Relaxed structures: Pm-3m TaIr3(100) on Fm-3m MgO(100)

5 cells of TaIr3(100) on 9 of MgO(100), with [02-1] along [011]; the film is strained by +2.2% and +2.2% in the plane and −1.4% along its normal. The learned potential PET-MAD placed the film on the substrate, for up to three pairs of terminations. DFT then relaxed up to 6 Å on each side of the interface, with the rest of the substrate held and the rest of the film rigid, and the same atoms of each slab alone.

The strained slab of Pm-3m TaIr3(100) alone (45 Ir and 15 Ta atoms), relaxed in r2SCAN+rVV10:
60
Lattice="8.8772 0 0 0 8.8772 0 0 0 23.04" pbc="T T F"
Ir 0.304 0.89 6.829
Ir 3.855 2.666 6.829
Ir 7.406 4.441 6.829
Ir 2.079 6.217 6.829
Ir 5.63 7.992 6.829
Ta 2.966 0.005 6.881
Ta 6.517 1.78 6.881
Ta 1.19 3.556 6.881
Ta 4.741 5.331 6.881
Ta 8.292 7.107 6.881
Ir 7.405 0.004 8.664
Ir 4.742 0.891 8.664
Ir 2.079 1.779 8.664
Ir 8.293 2.667 8.664
Ir 5.63 3.555 8.664
Ir 2.967 4.442 8.664
Ir 0.303 5.33 8.664
Ir 6.518 6.217 8.664
Ir 3.854 7.105 8.664
Ir 1.191 7.993 8.664
Ta 2.966 0.004 10.649
Ir 0.303 0.891 10.608
Ta 6.517 1.779 10.649
Ir 3.854 2.667 10.608
Ta 1.191 3.555 10.649
Ir 7.405 4.442 10.608
Ta 4.742 5.33 10.649
Ir 2.079 6.218 10.608
Ta 8.293 7.106 10.649
Ir 5.63 7.993 10.608
Ir 7.406 0.004 12.499
Ir 4.741 0.892 12.498
Ir 2.079 1.779 12.499
Ir 8.292 2.667 12.498
Ir 5.63 3.555 12.499
Ir 2.965 4.442 12.498
Ir 0.304 5.33 12.499
Ir 6.516 6.218 12.498
Ir 3.855 7.106 12.499
Ir 1.19 7.993 12.498
Ta 2.968 0.004 14.503
Ir 0.304 0.888 14.45
Ta 6.519 1.78 14.503
Ir 3.855 2.664 14.45
Ta 1.193 3.555 14.503
Ir 7.405 4.439 14.45
Ta 4.744 5.331 14.503
Ir 2.079 6.214 14.45
Ta 8.294 7.106 14.503
Ir 5.63 7.99 14.45
Ir 7.406 0.002 16.234
Ir 4.747 0.889 16.235
Ir 2.08 1.777 16.234
Ir 8.297 2.664 16.235
Ir 5.631 3.552 16.234
Ir 2.971 4.44 16.235
Ir 0.305 5.328 16.234
Ir 6.522 6.215 16.235
Ir 3.856 7.103 16.234
Ir 1.196 7.991 16.235

The interface (45 Ir, 81 Mg, 81 O and 15 Ta atoms), relaxed in r2SCAN+rVV10:
222
Lattice="8.8772 0 0 0 8.8772 0 0 0 43.2" pbc="T T F"
Mg 2.956 0 7.21
Mg 5.915 0 7.21
Mg 8.875 0 7.21
O 1.477 1.479 7.194
O 4.436 1.479 7.194
O 7.396 1.479 7.194
Mg 2.956 2.959 7.21
Mg 5.915 2.959 7.21
Mg 8.875 2.959 7.21
O 1.477 4.438 7.194
O 4.436 4.438 7.194
O 7.396 4.438 7.194
Mg 2.956 5.918 7.21
Mg 5.915 5.918 7.21
Mg 8.875 5.918 7.21
O 1.477 7.397 7.194
O 4.436 7.397 7.194
O 7.396 7.397 7.194
O 2.956 -0.001 9.317
O 5.915 -0.001 9.317
O 8.874 -0.001 9.317
Mg 1.477 1.479 9.299
Mg 4.436 1.479 9.299
Mg 7.395 1.479 9.299
O 2.956 2.958 9.317
O 5.915 2.958 9.317
O 8.874 2.958 9.317
Mg 1.477 4.439 9.299
Mg 4.436 4.439 9.299
Mg 7.395 4.439 9.299
O 2.956 5.918 9.317
O 5.915 5.918 9.317
O 8.874 5.918 9.317
Mg 1.477 7.397 9.299
Mg 4.436 7.397 9.299
Mg 7.395 7.397 9.299
Mg 2.957 0 11.393
Mg 5.916 0 11.393
Mg 8.875 0 11.393
O 1.478 1.479 11.411
O 4.437 1.479 11.411
O 7.396 1.479 11.411
Mg 2.957 2.959 11.393
Mg 5.916 2.959 11.393
Mg 8.875 2.959 11.393
O 1.478 4.438 11.411
O 4.437 4.438 11.411
O 7.396 4.438 11.411
Mg 2.957 5.918 11.393
Mg 5.916 5.918 11.393
Mg 8.875 5.918 11.393
O 1.478 7.397 11.411
O 4.437 7.397 11.411
O 7.396 7.397 11.411
O 0 0 13.493
O 2.959 0 13.493
O 5.918 0 13.493
Mg 1.48 1.48 13.493
Mg 4.439 1.48 13.493
Mg 7.398 1.48 13.493
O 0 2.959 13.493
O 2.959 2.959 13.493
O 5.918 2.959 13.493
Mg 1.48 4.439 13.493
Mg 4.439 4.439 13.493
Mg 7.398 4.439 13.493
O 0 5.918 13.493
O 2.959 5.918 13.493
O 5.918 5.918 13.493
Mg 1.48 7.398 13.493
Mg 4.439 7.398 13.493
Mg 7.398 7.398 13.493
Mg 0 0 15.586
Mg 2.959 0 15.586
Mg 5.918 0 15.586
O 1.48 1.48 15.586
O 4.439 1.48 15.586
O 7.398 1.48 15.586
Mg 0 2.959 15.586
Mg 2.959 2.959 15.586
Mg 5.918 2.959 15.586
O 1.48 4.439 15.586
O 4.439 4.439 15.586
O 7.398 4.439 15.586
Mg 0 5.918 15.586
Mg 2.959 5.918 15.586
Mg 5.918 5.918 15.586
O 1.48 7.398 15.586
O 4.439 7.398 15.586
O 7.398 7.398 15.586
O 0 0 17.678
O 2.959 0 17.678
O 5.918 0 17.678
Mg 1.48 1.48 17.678
Mg 4.439 1.48 17.678
Mg 7.398 1.48 17.678
O 0 2.959 17.678
O 2.959 2.959 17.678
O 5.918 2.959 17.678
Mg 1.48 4.439 17.678
Mg 4.439 4.439 17.678
Mg 7.398 4.439 17.678
O 0 5.918 17.678
O 2.959 5.918 17.678
O 5.918 5.918 17.678
Mg 1.48 7.398 17.678
Mg 4.439 7.398 17.678
Mg 7.398 7.398 17.678
O 1.473 1.478 19.777
O 4.439 1.48 19.772
O 7.404 1.482 19.777
Mg 2.952 2.962 19.777
Mg 5.921 2.967 19.777
Mg 8.874 2.963 19.779
O 1.471 4.442 19.779
O 4.437 4.445 19.777
O 7.402 4.448 19.779
Mg 0 5.918 19.777
Mg 2.955 5.915 19.779
Mg 5.923 5.921 19.779
O 1.476 7.388 19.779
O 4.441 7.391 19.777
O 7.407 7.394 19.779
Mg 0.003 8.873 19.779
Mg 2.957 8.87 19.777
Mg 5.926 8.875 19.777
Mg 4.438 1.48 21.846
Mg 1.478 1.469 21.873
Mg 7.398 1.49 21.873
O 2.932 2.966 21.859
O 5.925 2.986 21.86
O 8.864 2.981 21.895
Mg 1.464 4.43 21.888
Mg 4.429 4.44 21.873
Mg 7.39 4.455 21.889
O 0.001 5.917 21.941
O 2.938 5.904 21.894
O 5.941 5.93 21.895
Mg 1.489 7.381 21.888
Mg 4.45 7.397 21.872
Mg 7.415 7.406 21.889
O 0.013 8.856 21.894
O 2.952 8.851 21.858
O 5.945 8.871 21.858
O 4.437 1.48 23.845
O 1.485 1.449 23.926
O 7.388 1.511 23.927
O 4.409 4.431 23.929
O 4.471 7.405 23.925
Mg 0.044 0.034 24.021
Mg 5.928 0.065 23.972
Mg 2.946 2.894 23.973
Mg 8.832 2.924 24.025
Mg 5.852 2.97 23.973
Mg 2.997 5.875 24.023
Mg 5.888 5.965 24.024
Mg 3.022 8.865 23.971
O 1.429 4.386 24.102
O 7.349 4.491 24.102
Mg 0.004 5.919 24.109
O 1.534 7.344 24.095
O 7.453 7.449 24.095
Ir 0.954 4.113 26.473
Ir 7.099 4.981 26.474
Ir 1.823 6.841 26.478
Ir 7.971 7.713 26.479
Ir 0.026 1.471 26.604
Ir 4.462 5.911 26.605
Ir 2.702 0.595 26.657
Ir 6.226 2.345 26.651
Ir 3.588 3.233 26.651
Ir 5.338 8.585 26.657
Ta 0.023 5.911 28.189
Ta 7.141 0.555 28.313
Ta 1.786 2.392 28.311
Ta 5.381 4.148 28.311
Ta 3.544 7.67 28.314
Ir 4.465 1.473 28.437
Ir 8.071 3.285 28.379
Ir 2.648 5.077 28.38
Ir 6.274 6.739 28.381
Ir 0.856 8.537 28.382
Ir 2.68 0.583 30.314
Ir 0.025 1.472 30.312
Ir 6.247 2.361 30.315
Ir 3.574 3.255 30.315
Ir 0.914 4.146 30.322
Ir 7.137 5.02 30.322
Ir 4.463 5.91 30.312
Ir 1.788 6.8 30.321
Ir 8.011 7.674 30.322
Ir 5.352 8.565 30.314
Ta 7.125 0.586 32.157
Ir 4.464 1.47 32.214
Ta 1.799 2.361 32.157
Ir 8.015 3.246 32.214
Ta 5.349 4.136 32.157
Ir 2.689 5.021 32.214
Ta 0.023 5.912 32.157
Ir 6.24 6.796 32.214
Ta 3.574 7.687 32.157
Ir 0.913 8.572 32.214
Ir 2.688 0.582 34.16
Ir 0.024 1.471 34.159
Ir 6.239 2.357 34.16
Ir 3.575 3.247 34.159
Ir 0.912 4.133 34.16
Ir 7.126 5.022 34.159
Ir 4.463 5.908 34.16
Ir 1.799 6.798 34.159
Ir 8.014 7.684 34.16
Ir 5.35 8.573 34.159
Ta 7.128 0.586 35.966
Ir 4.464 1.468 36.004
Ta 1.802 2.361 35.966
Ir 8.015 3.243 36.004
Ta 5.353 4.137 35.966
Ir 2.689 5.019 36.004
Ta 0.026 5.912 35.966
Ir 6.24 6.794 36.004
Ta 3.577 7.688 35.966
Ir 0.913 8.57 36.004

The strained slab of Pm-3m TaIr3(100) alone (45 Ir and 15 Ta atoms), relaxed in r2SCAN+rVV10:
60
Lattice="8.8772 0 0 0 8.8772 0 0 0 23.04" pbc="T T F"
Ir 2.692 0.587 6.82
Ir 0.029 1.474 6.82
Ir 6.243 2.362 6.82
Ir 3.579 3.25 6.82
Ir 0.916 4.138 6.82
Ir 7.13 5.025 6.82
Ir 4.467 5.913 6.82
Ir 1.804 6.801 6.82
Ir 8.018 7.688 6.82
Ir 5.355 8.576 6.82
Ta 7.13 0.587 8.512
Ta 1.804 2.362 8.512
Ta 5.355 4.138 8.512
Ta 0.028 5.913 8.512
Ta 3.579 7.689 8.512
Ir 4.467 1.474 8.621
Ir 8.018 3.25 8.621
Ir 2.692 5.025 8.621
Ir 6.242 6.801 8.621
Ir 0.916 8.576 8.621
Ir 2.692 0.587 10.546
Ir 0.029 1.474 10.546
Ir 6.243 2.362 10.546
Ir 3.579 3.249 10.546
Ir 0.916 4.137 10.546
Ir 7.13 5.025 10.546
Ir 4.467 5.913 10.546
Ir 1.804 6.8 10.546
Ir 8.018 7.688 10.546
Ir 5.355 8.576 10.546
Ta 7.129 0.588 12.387
Ir 4.468 1.473 12.444
Ta 1.803 2.364 12.387
Ir 8.019 3.248 12.444
Ta 5.354 4.139 12.387
Ir 2.693 5.024 12.444
Ta 0.027 5.914 12.387
Ir 6.244 6.799 12.444
Ta 3.578 7.69 12.387
Ir 0.918 8.575 12.444
Ir 2.692 0.585 14.39
Ir 0.028 1.474 14.389
Ir 6.243 2.36 14.39
Ir 3.579 3.249 14.389
Ir 0.917 4.136 14.39
Ir 7.13 5.025 14.389
Ir 4.468 5.911 14.39
Ir 1.804 6.8 14.389
Ir 8.018 7.686 14.39
Ir 5.354 8.576 14.389
Ta 7.132 0.588 16.196
Ir 4.468 1.47 16.234
Ta 1.806 2.364 16.196
Ir 8.019 3.246 16.234
Ta 5.357 4.139 16.196
Ir 2.693 5.021 16.234
Ta 0.03 5.915 16.196
Ir 6.244 6.797 16.234
Ta 3.581 7.69 16.196
Ir 0.918 8.572 16.234
